Relaxed crystal structures

CsLiSi2 (I-42d), relaxed in r2SCAN:
{"group": "I-42d", "cell": {"a": 11.881, "c": 7.423}, "sites": [["Li", "8d", 1.0117, 0.25, 0.125], ["Cs", "8d", 0.3552, 0.25, 0.125], ["Si", "16e", 0.0871, 0.05, 0.1171]]}

KLiSi2 (I-42d), relaxed in r2SCAN:
{"group": "I-42d", "cell": {"a": 9.981, "c": 10.03}, "sites": [["Li", "8d", 0.9989, 0.25, 0.125], ["K", "8d", 0.3502, 0.25, 0.125], ["Si", "16e", 0.1179, -0.0046, 0.0899]]}

NaLiSi2 (C2/c), relaxed in LDA:
{"group": "C2/c", "cell": {"a": 11.596, "b": 5.81, "c": 11.098, "beta": 122.8}, "sites": [["Na", "8f", 0.3673, 0.7079, 0.3672], ["Li", "8f", 0.6444, 0.9218, 0.4131], ["Si", "8f", 0.4383, 0.1937, 0.3134], ["Si", "8f", 0.6089, 0.4723, 0.3633]]}

NaLiSi2 (C2/c), relaxed in LDA:
{"group": "C2/c", "cell": {"a": 11.144, "b": 6.649, "c": 10.132, "beta": 119.17}, "sites": [["Li", "8f", 0.3537, 0.6061, 0.3564], ["Na", "8f", 0.6195, 0.91, 0.4406], ["Si", "8f", 0.4278, 0.2283, 0.3107], ["Si", "8f", 0.6023, 0.4761, 0.3706]]}

KLiSi2 (C2/c), relaxed in r2SCAN:
{"group": "C2/c", "cell": {"a": 13.652, "b": 6.021, "c": 13.446, "beta": 131.12}, "sites": [["K", "8f", 0.3749, 0.7206, 0.3698], ["Li", "8f", 0.6493, 0.9421, 0.4037], ["Si", "8f", 0.4498, 0.2193, 0.2991], ["Si", "8f", 0.6063, 0.493, 0.3587]]}

RbLiSi2 (Fd-3m), relaxed in r2SCAN:
{"group": "Fd-3m", "origin": 2, "cell": {"a": 12.251}, "sites": [["Li", "16c", 0, 0, 0], ["Rb", "16d", 0.5, 0.5, 0.5], ["Si", "32e", 0.1952, 0.1952, 0.1952]]}

CsRbLi2Si4 (Imma), relaxed in r2SCAN:
{"group": "Imma", "cell": {"a": 8.832, "b": 8.638, "c": 12.427}, "sites": [["Li", "4a", 0, 0, 0], ["Li", "4c", 0.25, 0.25, 0.25], ["Cs", "4b", 0, 0, 0.5], ["Rb", "4d", 0.25, 0.25, 0.75], ["Si", "8h", 0, 0.391, 0.1956], ["Si", "8i", 0.1376, 0.25, 0.0574]]}
